Relaxed structures: P63/mmc PdTe(10-10) on Pnma Ca2SiO4(100)

3 cells of PdTe(10-10) on 2 of Ca2SiO4(100), with [1-21-3] along [010]; the film is strained by +0.8% and −5.0% in the plane and +2.9% along its normal. The learned potential PET-MAD placed the film on the substrate, for up to three pairs of terminations. DFT then relaxed up to 6 Å on each side of the interface, with the rest of the substrate held and the rest of the film rigid, and the same atoms of each slab alone.

The interface (32 Ca, 64 O, 24 Pd, 16 Si and 24 Te atoms), relaxed in r2SCAN+rVV10:
160
Lattice="0 6.7451 0 -10.1446 0 0 0 0 50.4" pbc="T T F"
Ca -7.854 5.062 6.829
Ca -2.782 5.062 6.829
O -8.616 0.314 7.186
O -3.544 0.314 7.186
O -8.613 3.062 7.189
O -3.54 3.062 7.189
Si -8.037 1.687 7.885
Si -2.964 1.687 7.885
O -6.439 1.685 8.086
O -1.367 1.685 8.086
O -6.551 5.06 8.521
O -1.479 5.06 8.521
Ca -5.129 0.055 8.957
Ca -0.057 0.055 8.957
Ca -5.128 3.319 8.955
Ca -0.056 3.319 8.955
O -8.737 1.686 9.4
O -3.665 1.686 9.4
O -8.87 5.059 9.915
O -3.797 5.059 9.915
Si -7.254 5.059 10.043
Si -2.182 5.059 10.043
O -6.603 3.753 10.777
O -1.531 3.753 10.777
O -6.604 6.364 10.779
O -1.532 6.364 10.779
Ca -7.573 1.687 11.348
Ca -2.501 1.687 11.348
Ca -10.091 5.059 12.045
Ca -5.019 5.059 12.045
O -9.117 0.372 12.676
O -4.044 0.372 12.676
O -9.117 3 12.676
O -4.044 3 12.676
Si -9.779 1.686 13.415
Si -4.707 1.686 13.415
O -6.332 1.686 13.457
O -1.26 1.686 13.457
O -6.099 5.059 14.058
O -1.026 5.059 14.058
Ca -7.609 0 14.496
Ca -2.536 0 14.496
Ca -7.609 3.373 14.496
Ca -2.536 3.373 14.496
O -9.118 1.686 14.933
O -4.046 1.686 14.933
O -8.884 5.059 15.535
O -3.812 5.059 15.535
Si -5.438 5.059 15.577
Si -0.366 5.059 15.577
O -6.1 3.745 16.316
O -1.028 3.745 16.316
O -6.1 6.373 16.316
O -1.028 6.373 16.316
Ca -5.126 1.686 16.946
Ca -0.053 1.686 16.946
Ca -7.662 5.059 17.632
Ca -2.59 5.059 17.632
O -8.636 0.372 18.262
O -3.564 0.372 18.262
O -8.636 3 18.262
O -3.564 3 18.262
Si -7.974 1.686 19.001
O -6.348 1.686 19.044
Si -2.902 1.686 19.001
O -1.276 1.686 19.044
O -6.582 5.059 19.645
O -1.51 5.059 19.645
Ca -5.072 0 20.083
Ca 0 0 20.083
Ca -5.072 3.373 20.083
Ca 0 3.373 20.083
O -8.635 1.686 20.52
O -3.563 1.686 20.52
O -8.869 5.059 21.122
O -3.796 5.059 21.122
Si -7.243 5.059 21.164
Si -2.17 5.059 21.164
O -6.581 3.745 21.903
O -1.508 3.745 21.903
O -6.581 6.373 21.903
O -1.508 6.373 21.903
Ca -7.555 1.686 22.533
Ca -2.483 1.686 22.533
Ca -10.104 5.064 23.222
Ca -5.02 5.058 23.223
O -9.13 0.384 23.816
O -4.068 0.383 23.835
O -9.122 3 23.818
O -4.06 3.002 23.823
Si -9.782 1.692 24.555
Si -4.717 1.698 24.563
O -6.338 1.693 24.661
O -1.256 1.708 24.651
O -6.161 5.007 25.231
O -1.114 5.088 25.164
Ca -7.666 3.405 25.626
Ca -7.648 6.704 25.644
Ca -2.562 3.433 25.663
Ca -2.552 6.74 25.653
O -9.076 1.692 26.069
O -4.04 1.71 26.088
O -8.929 5.056 26.477
O -3.844 5.093 26.536
Si -5.431 5.099 26.704
Si -0.388 5.094 26.669
O -0.935 6.487 27.346
O -0.971 3.739 27.37
O -6.063 6.425 27.41
O -5.983 3.731 27.54
Ca -0.202 1.768 27.827
Ca -5.189 1.584 27.909
Te -6.042 4.2 29.875
Te -2.679 1.889 29.984
Te -9.318 6.388 29.989
Pd -0.005 1.855 31.245
Pd -5.212 1.977 31.169
Pd -3.428 4.132 31.22
Pd -8.527 4.171 31.199
Pd -6.833 6.433 31.195
Pd -1.8 6.447 31.243
Te -7.665 1.953 32.336
Te -0.909 4.176 32.331
Te -4.324 6.393 32.31
Te -4.314 3.051 33.639
Te -7.662 5.299 33.622
Te -0.916 0.806 33.675
Pd -8.511 0.802 34.847
Pd -3.46 0.804 34.845
Pd -1.771 3.069 34.834
Pd -5.134 5.309 34.843
Pd -0.065 5.287 34.826
Pd -6.839 3.056 34.87
Te -5.982 0.809 36.125
Te -9.364 3.058 36.125
Te -2.6 5.306 36.125
Te -2.6 1.932 37.31
Te -5.982 4.181 37.31
Te -9.364 6.429 37.31
Pd -5.144 1.936 38.573
Pd -0.074 1.921 38.571
Pd -8.525 4.185 38.573
Pd -3.455 4.17 38.571
Pd -6.837 6.418 38.571
Pd -1.762 6.433 38.573
Te -7.682 1.926 39.784
Te -0.919 4.175 39.784
Te -4.3 6.423 39.784
Te -0.92 0.795 41.118
Te -4.301 3.043 41.118
Te -7.683 5.291 41.118
Pd -8.542 0.829 42.218
Pd -3.444 0.758 42.224
Pd -6.825 3.006 42.224
Pd -1.779 3.077 42.218
Pd -5.161 5.326 42.218
Pd -0.062 5.255 42.224
Te -5.991 0.791 43.496
Te -9.373 3.04 43.496
Te -2.61 5.288 43.496

The strained slab of P63/mmc PdTe(10-10) alone (24 Pd and 24 Te atoms), relaxed in r2SCAN+rVV10:
48
Lattice="0 6.7451 0 -10.1446 0 0 0 0 26.88" pbc="T T F"
Te -2.595 1.957 6.681
Te -5.976 4.206 6.683
Te -9.36 6.454 6.682
Pd -0.031 1.928 7.943
Pd -5.16 1.988 7.943
Pd -8.542 4.237 7.944
Pd -3.412 4.175 7.943
Pd -6.793 6.423 7.944
Pd -1.779 6.485 7.942
Te -7.667 1.959 9.044
Te -0.904 4.207 9.044
Te -4.285 6.456 9.044
Te -0.903 0.837 10.379
Te -4.285 3.086 10.379
Te -7.666 5.334 10.38
Pd -8.506 0.841 11.576
Pd -3.444 0.836 11.573
Pd -6.825 3.083 11.572
Pd -1.743 3.089 11.575
Pd -5.124 5.337 11.576
Pd -0.062 5.332 11.573
Te -5.972 0.84 12.849
Te -9.354 3.089 12.849
Te -2.591 5.337 12.849
Te -2.59 1.963 14.034
Te -5.972 4.212 14.034
Te -9.354 6.46 14.034
Pd -5.134 1.967 15.297
Pd -0.064 1.952 15.295
Pd -8.515 4.216 15.297
Pd -3.445 4.201 15.295
Pd -6.827 6.449 15.295
Pd -1.752 6.464 15.297
Te -7.672 1.957 16.508
Te -0.909 4.206 16.508
Te -4.29 6.454 16.508
Te -0.91 0.826 17.842
Te -4.291 3.074 17.842
Te -7.673 5.323 17.842
Pd -3.434 0.789 18.948
Pd -8.532 0.86 18.942
Pd -6.816 3.037 18.948
Pd -1.769 3.108 18.942
Pd -0.052 5.286 18.948
Pd -5.151 5.357 18.942
Te -5.981 0.822 20.22
Te -9.363 3.071 20.22
Te -2.6 5.319 20.22
